Relaxed point defects in HfSc3N4 (R-3m)

Each is one defect in a periodic cell, named by the atoms that it adds and removes. Nearby atoms may have rearranged, and its site needn't be the most stable one. Unless it was free, the lattice is the bulk crystal's, which may come from another functional.

O in place of one N atom (Hf9N35OSc27), relaxed in r2SCAN:
72
Lattice="1.5918 0.919 10.4094 -11.1425 -0.919 -10.4094 -17.5096 -10.1092 -20.8188" pbc="T T T"
N -23.877 -10.11 -24.716
N -22.283 -9.191 -22.091
N -20.688 -8.274 -19.54
N -17.51 -8.279 -19.538
Sc -22.285 -9.188 -18.176
Sc -19.133 -9.171 -18.2
Sc -15.885 -9.171 -18.201
Sc -17.51 -6.432 -18.178
N -19.094 -7.365 -16.922
N -15.925 -7.365 -16.922
Sc -20.694 -8.27 -15.612
Sc -14.325 -8.27 -15.612
Sc -17.51 -8.236 -15.588
Sc -15.917 -5.514 -15.616
N -19.093 -9.195 -14.32
N -15.926 -9.195 -14.32
N -17.51 -6.441 -14.315
N -14.327 -6.433 -14.307
Sc -12.734 -7.352 -13.051
Sc -15.914 -7.351 -13.049
Sc -19.107 -7.35 -13.046
Sc -14.325 -4.6 -13.047
N -17.509 -8.271 -11.678
N -14.327 -8.272 -11.68
N -15.918 -5.514 -11.682
N -12.734 -5.512 -11.681
Hf -17.509 -6.431 -10.412
Hf -14.326 -6.431 -10.411
Hf -11.143 -6.434 -10.404
Hf -12.736 -3.677 -10.411
N -12.739 -7.355 -9.129
N -14.326 -4.595 -9.14
N -11.143 -4.589 -9.13
N -7.959 -4.595 -9.14
N -9.558 -1.834 -9.129
Sc -12.733 -5.515 -7.767
Sc -9.552 -5.515 -7.767
Sc -11.142 -2.794 -7.791
Sc -7.958 -2.758 -7.768
N -11.142 -6.433 -6.513
N -12.727 -3.663 -6.512
N -9.558 -3.663 -6.512
N -6.367 -3.676 -6.512
N -7.974 -0.919 -6.512
Sc -11.142 -4.596 -5.203
Sc -7.959 -4.595 -5.207
Sc -9.521 -1.856 -5.179
Sc -6.367 -1.837 -5.206
N -9.55 -5.514 -3.897
N -7.966 -2.753 -3.905
N -4.769 -2.753 -3.906
N -11.142 -2.747 -3.911
Sc -9.551 -3.682 -2.637
Sc -6.368 -3.676 -2.641
Sc -7.956 -0.916 -2.639
Sc -4.779 -0.916 -2.638
N -7.958 -4.595 -1.273
N -9.551 -1.838 -1.269
N -6.367 -1.838 -1.272
N -3.183 -1.838 -1.269
Hf -7.957 -2.758 -0.003
Hf -4.775 -2.757 0
Hf -6.366 -0.001 -0.002
Hf -3.185 -0.001 -0.002
Hf 0 0 0
N -4.775 -0.919 1.27
N -1.586 -0.915 1.28
Sc -3.185 -1.839 2.641
N -3.168 0 3.897
O 0 0 3.893
Sc -1.622 -0.936 5.231
Sc 0 0 7.765
